Relaxed crystal structures

WFeB2 (Pnma), relaxed in r2SCAN:
{"group": "Pnma", "cell": {"a": 6.062, "b": 3.008, "c": 8.112}, "sites": [["W", "4c", 0.8677, 0.25, 0.124], ["Fe", "4c", 0.5096, 0.25, 0.8862], ["B", "4c", 0.8381, 0.25, 0.8267], ["B", "4c", 0.2535, 0.25, 0.0798]]}

WFeB2 (Pnma), no spin, relaxed in r2SCAN:
{"group": "Pnma", "cell": {"a": 5.829, "b": 3.126, "c": 7.956}, "sites": [["W", "4c", 0.8613, 0.25, 0.1245], ["Fe", "4c", 0.5162, 0.25, 0.888], ["B", "4c", 0.8426, 0.25, 0.8243], ["B", "4c", 0.2679, 0.25, 0.0801]]}

WCrB2 (Amm2), relaxed in r2SCAN:
{"group": "Amm2", "cell": {"a": 2.997, "b": 3.132, "c": 8.121}, "sites": [["W", "2a", 0, 0, 0.152], ["Cr", "2b", 0.5, 0, 0.8614], ["B", "2a", 0, 0, 0.4374], ["B", "2b", 0.5, 0, 0.563]]}

TaBeB2 (Pnma), relaxed in r2SCAN:
{"group": "Pnma", "cell": {"a": 5.875, "b": 3.02, "c": 8.004}, "sites": [["Ta", "4c", 0.8624, 0.25, 0.1408], ["Be", "4c", 0.5054, 0.25, 0.8928], ["B", "4c", 0.8282, 0.25, 0.832], ["B", "4c", 0.2617, 0.25, 0.0712]]}

WBeB2 (Pnma), relaxed in r2SCAN:
{"group": "Pnma", "cell": {"a": 5.818, "b": 2.977, "c": 7.839}, "sites": [["W", "4c", 0.8503, 0.25, 0.1448], ["Be", "4c", 0.5136, 0.25, 0.8948], ["B", "4c", 0.8428, 0.25, 0.8274], ["B", "4c", 0.2437, 0.25, 0.0692]]}

TaBeB2 (Cmcm), relaxed in r2SCAN:
{"group": "Cmcm", "cell": {"a": 3.221, "b": 13.801, "c": 3.156}, "sites": [["Ta", "4c", 0, 0.0954, 0.25], ["Be", "4c", 0, 0.7496, 0.25], ["B", "4c", 0, 0.468, 0.25], ["B", "4c", 0, 0.3401, 0.25]]}
